Relaxed crystal structures

V3N2 (Pmn21), relaxed in PBEsol:
{"group": "Pmn2_1", "cell": {"a": 2.792, "b": 7.056, "c": 4.822}, "sites": [["V", "2a", 0, 0.1837, 0.0147], ["V", "2a", 0, 0.8212, 0.0074], ["V", "2a", 0, 0.4995, 0.3265], ["N", "2a", 0, -0.003, 0.3425], ["N", "2a", 0, 0.347, 0.668]]}
